Relaxed structures: YOBr on HfSeS

In the stack, the two sheets are strained by up to about 3% to share a cell.

The stack (Br20Hf12O20S12Se12Y20), relaxed in r2SCAN+rVV10:
96
Lattice="7.5087 0 0 0 19.1308 0 0 0 25.9766" pbc="T T F"
Se 1.877 1.052 7.009
Se 5.632 1.052 7.009
Se 0 4.246 7.008
Se 3.754 4.246 7.008
Se 1.877 7.431 7.015
Se 5.632 7.431 7.015
Se 0 10.621 7.016
Se 3.754 10.621 7.016
Se 1.877 13.807 7.019
Se 5.631 13.807 7.019
Se 0 16.997 7.013
Se 3.755 16.997 7.013
Hf 0 -0.001 8.603
Hf 3.755 -0.001 8.603
Hf 1.877 3.187 8.6
Hf 5.631 3.187 8.6
Hf 0 6.371 8.607
Hf 3.754 6.371 8.607
Hf 1.877 9.563 8.61
Hf 5.632 9.563 8.61
Hf 0 12.752 8.614
Hf 3.754 12.752 8.614
Hf 1.877 15.944 8.61
Hf 5.632 15.944 8.61
S 3.75 2.136 9.958
S 7.505 2.136 9.958
S 1.88 5.319 9.981
S 5.634 5.319 9.981
S 3.753 8.506 9.974
S 7.507 8.506 9.974
S 1.878 11.698 9.992
S 5.633 11.698 9.992
S 3.753 14.895 9.979
S 7.507 14.895 9.979
S 1.881 18.08 9.981
S 5.635 18.08 9.981
Br 0.317 2.083 13.409
Br 4.072 2.083 13.409
Br 0.304 5.913 13.38
Br 4.059 5.913 13.38
Br 0.312 9.745 13.387
Br 4.066 9.745 13.387
Br 0.312 13.555 13.387
Br 4.067 13.555 13.387
Br 0.304 17.385 13.378
Br 4.059 17.385 13.378
Y 2.187 0.169 15.044
Y 5.942 0.169 15.044
Y 2.187 3.997 15.045
Y 5.942 3.997 15.045
Y 2.187 7.823 15.042
Y 5.942 7.823 15.042
Y 2.187 11.649 15.041
Y 5.941 11.649 15.041
Y 2.187 15.474 15.041
Y 5.942 15.474 15.041
O 0.31 0.169 16.198
O 4.065 0.169 16.198
O 2.188 2.083 16.177
O 5.942 2.083 16.177
O 0.31 3.997 16.198
O 4.065 3.997 16.198
O 2.187 5.91 16.175
O 5.941 5.91 16.175
O 0.31 7.822 16.196
O 4.064 7.822 16.196
O 2.187 9.735 16.175
O 5.941 9.735 16.175
O 0.31 11.648 16.198
O 4.065 11.648 16.198
O 2.187 13.562 16.175
O 5.942 13.562 16.175
O 0.31 15.475 16.196
O 4.065 15.475 16.196
O 2.187 17.387 16.175
O 5.941 17.387 16.175
Y 0.31 2.083 17.331
Y 4.065 2.083 17.331
Y 0.31 5.91 17.331
Y 4.064 5.91 17.331
Y 0.31 9.736 17.33
Y 4.064 9.736 17.33
Y 0.31 13.561 17.33
Y 4.064 13.561 17.33
Y 0.31 17.387 17.331
Y 4.064 17.387 17.331
Br 2.187 0.171 18.99
Br 5.941 0.171 18.99
Br 2.187 3.997 18.99
Br 5.941 3.997 18.99
Br 2.187 7.823 18.99
Br 5.941 7.823 18.99
Br 2.187 11.649 18.99
Br 5.941 11.649 18.99
Br 2.187 15.476 18.99
Br 5.941 15.476 18.99
